Relaxed structures: P6/mmm LaCu2(0001) on Fm-3m TiC(100)

3 cells of LaCu2(0001) on 5 of TiC(100), with [11-20] along [001]; the film is strained by +1.0% and −2.8% in the plane and +1.7% along its normal. The learned potential PET-MAD placed the film on the substrate, for up to three pairs of terminations. DFT then relaxed up to 6 Å on each side of the interface, with the rest of the substrate held and the rest of the film rigid, and the same atoms of each slab alone.

The interface (30 C, 18 Cu, 9 La and 30 Ti atoms), relaxed in r2SCAN+rVV10:
87
Lattice="3.0589 3.0589 0 -9.1767 6.1178 0 0 0 35.84" pbc="T T F"
C -3.06 3.059 6.896
C -0.001 3.059 6.896
C 3.058 3.059 6.896
C -6.119 6.118 6.896
C -3.06 6.118 6.896
Ti -1.531 1.53 6.997
Ti 1.528 1.53 6.997
Ti -4.59 4.589 6.997
Ti -1.531 4.589 6.997
Ti -4.59 7.648 6.997
Ti -0.001 0.002 9.086
C -1.531 1.529 9.07
C 1.528 1.529 9.07
Ti -3.06 3.061 9.086
Ti -0.001 3.061 9.086
C -4.59 4.588 9.07
C -1.531 4.588 9.07
Ti -6.119 6.12 9.086
Ti -3.06 6.12 9.086
C -4.59 7.647 9.07
Ti -1.53 1.532 11.231
Ti 1.528 1.532 11.231
C -3.059 3.058 11.223
C 0 3.058 11.223
C 3.059 3.058 11.223
Ti -4.589 4.591 11.231
Ti -1.53 4.591 11.231
C -6.118 6.117 11.223
C -3.059 6.117 11.223
Ti -4.589 7.649 11.231
Ti 0 0.001 13.381
C -1.527 1.528 13.398
C 1.529 1.531 13.402
Ti -3.06 3.06 13.38
Ti 0.002 3.058 13.384
C -4.59 4.591 13.386
C -1.529 4.588 13.386
Ti -6.12 6.121 13.384
Ti -3.059 6.119 13.38
C -4.591 7.651 13.398
Ti -1.529 1.53 15.522
Ti 1.529 1.53 15.528
C -3.053 3.054 15.545
Ti -4.592 4.593 15.514
Ti -1.526 4.586 15.514
C -3.065 6.124 15.545
Ti -4.589 7.649 15.522
C 0 0.001 15.575
C 0.003 3.058 15.573
C -6.121 6.121 15.573
Ti 0 0.001 17.619
Ti -3.065 3.066 17.604
Ti -3.053 6.113 17.604
C -1.528 1.53 17.741
Ti -0.006 3.067 17.656
C -4.584 4.586 17.657
C -1.534 4.594 17.657
Ti -6.112 6.112 17.656
C -4.589 7.649 17.741
C 1.53 1.531 17.805
Cu -4.396 4.396 19.582
Cu -1.721 4.784 19.582
Cu -1.522 1.519 19.665
Cu -4.595 7.661 19.665
La 1.531 1.532 20.464
Cu -0.31 3.36 20.866
Cu -5.807 5.82 20.866
La -2.906 2.905 21.843
La -3.212 6.276 21.843
Cu -0.907 0.927 22.308
Cu -5.208 8.256 22.309
Cu -0.082 3.148 23.296
Cu -6.035 6.035 23.296
Cu -4.314 4.318 23.926
Cu -1.804 4.864 23.926
La 1.529 1.532 25.422
La -2.549 2.552 25.422
La -3.569 6.63 25.422
Cu -0.848 0.864 27.41
Cu -0.151 3.226 27.412
Cu -4.229 4.245 27.412
Cu -1.868 4.943 27.41
Cu -5.946 5.962 27.41
Cu -5.249 8.324 27.412
La -2.54 2.551 29.076
La -3.559 6.629 29.076
La -7.638 7.649 29.076

The strained slab of P6/mmm LaCu2(0001) alone (18 Cu and 9 La atoms), relaxed in r2SCAN+rVV10:
27
Lattice="3.0589 3.0589 0 -9.1767 6.1178 0 0 0 22.4" pbc="T T F"
Cu -0.855 0.873 6.495
Cu -0.148 3.215 6.495
Cu -4.226 4.235 6.496
Cu -1.874 4.952 6.495
Cu -5.953 5.971 6.495
Cu -5.246 8.313 6.496
La -2.54 2.554 8.3
La -3.56 6.632 8.3
La -7.639 7.652 8.299
Cu -0.855 0.86 10.282
Cu -0.152 3.226 10.282
Cu -4.23 4.245 10.283
Cu -1.874 4.938 10.283
Cu -5.953 5.958 10.282
Cu -5.25 8.324 10.283
La -2.544 2.551 12.21
La -3.564 6.63 12.21
La -7.643 7.649 12.21
Cu -0.843 0.863 14.198
Cu -0.146 3.225 14.199
Cu -4.224 4.245 14.199
Cu -1.863 4.942 14.198
Cu -5.941 5.962 14.198
Cu -5.244 8.323 14.199
La -2.535 2.55 15.864
La -3.554 6.629 15.864
La -7.633 7.649 15.864

The interface (30 C, 18 Cu, 9 La and 30 Ti atoms), relaxed in r2SCAN+rVV10:
87
Lattice="3.0589 3.0589 0 -9.1767 6.1178 0 0 0 35.84" pbc="T T F"
C -3.06 3.059 6.529
C -0.001 3.059 6.529
C 3.058 3.059 6.529
C -6.119 6.118 6.529
C -3.06 6.118 6.529
Ti -1.531 1.53 6.63
Ti 1.528 1.53 6.63
Ti -4.59 4.589 6.63
Ti -1.531 4.589 6.63
Ti -4.59 7.648 6.63
Ti -0.001 0.002 8.719
C -1.531 1.529 8.703
C 1.528 1.529 8.703
Ti -3.06 3.061 8.719
Ti -0.001 3.061 8.719
C -4.59 4.588 8.703
C -1.531 4.588 8.703
Ti -6.119 6.12 8.719
Ti -3.06 6.12 8.719
C -4.59 7.647 8.703
Ti -1.53 1.532 10.864
Ti 1.528 1.532 10.864
C -3.059 3.058 10.856
C 0 3.058 10.856
C 3.059 3.058 10.856
Ti -4.589 4.591 10.864
Ti -1.53 4.591 10.864
C -6.118 6.117 10.856
C -3.059 6.117 10.856
Ti -4.589 7.649 10.864
Ti 0.003 0.006 12.997
C -1.531 1.535 13.034
C 1.534 1.536 13.02
Ti -3.066 3.061 13.012
Ti -0.002 3.065 13.004
C -4.59 4.585 13.035
C -1.535 4.589 13.036
Ti -6.114 6.118 13.003
Ti -3.059 6.113 13.012
C -4.586 7.648 13.036
Ti -1.531 1.543 15.124
Ti 1.546 1.547 15.131
Ti -4.58 7.648 15.123
C 0.015 0.017 15.168
C -3.068 3.049 15.215
C 0.005 3.065 15.197
Ti -4.603 4.582 15.158
Ti -1.537 4.577 15.157
C -6.116 6.124 15.2
C -3.072 6.111 15.215
Ti 0.04 0.047 17.17
Ti 0.032 3.056 17.224
Ti -6.128 6.147 17.23
Ti -3.091 3.032 17.256
Ti -3.09 6.087 17.255
C 1.563 1.568 17.393
C -4.614 4.57 17.443
C -1.51 1.533 17.51
C -1.548 4.567 17.453
C -4.592 7.664 17.527
La -6.675 8.527 19.899
La -1.419 3.67 19.963
La -5.441 4.657 19.958
Cu 0.217 1.889 21.794
Cu -3.786 2.989 21.785
Cu 0.931 4.251 21.809
Cu -3.092 5.353 21.783
Cu -7.242 6.294 21.804
Cu -4.876 7.014 21.828
La -1.45 3.637 23.762
La -5.517 4.649 23.768
La -6.557 8.722 23.761
Cu 0.247 1.96 25.696
Cu -3.832 2.979 25.696
Cu 0.949 4.318 25.698
Cu -3.13 5.337 25.698
Cu -7.208 6.357 25.698
Cu -4.851 7.058 25.696
La -1.435 3.651 27.649
La -5.513 4.671 27.649
La -6.533 8.749 27.649
Cu 0.252 1.966 29.448
Cu -3.827 2.986 29.448
Cu 0.956 4.323 29.445
Cu -3.123 5.342 29.445
Cu -7.201 6.362 29.445
Cu -4.846 7.064 29.448

The strained slab of P6/mmm LaCu2(0001) alone (18 Cu and 9 La atoms), relaxed in r2SCAN+rVV10:
27
Lattice="3.0589 3.0589 0 -9.1767 6.1178 0 0 0 22.4" pbc="T T F"
La -1.436 3.637 6.512
La -5.515 4.657 6.512
La -6.534 8.735 6.512
Cu 0.249 1.952 8.21
Cu -3.829 2.972 8.21
Cu 0.958 4.306 8.209
Cu -3.121 5.325 8.209
Cu -7.199 6.345 8.209
Cu -4.849 7.05 8.21
La -1.436 3.64 10.16
La -5.515 4.66 10.16
La -6.534 8.738 10.16
Cu 0.256 1.955 12.108
Cu -3.823 2.974 12.108
Cu 0.957 4.313 12.109
Cu -3.121 5.333 12.109
Cu -7.2 6.352 12.109
Cu -4.843 7.053 12.108
La -1.426 3.646 14.061
La -5.505 4.666 14.061
La -6.524 8.745 14.061
Cu 0.26 1.961 15.86
Cu -3.818 2.981 15.86
Cu 0.964 4.318 15.857
Cu -3.114 5.337 15.857
Cu -7.193 6.357 15.857
Cu -4.838 7.059 15.86
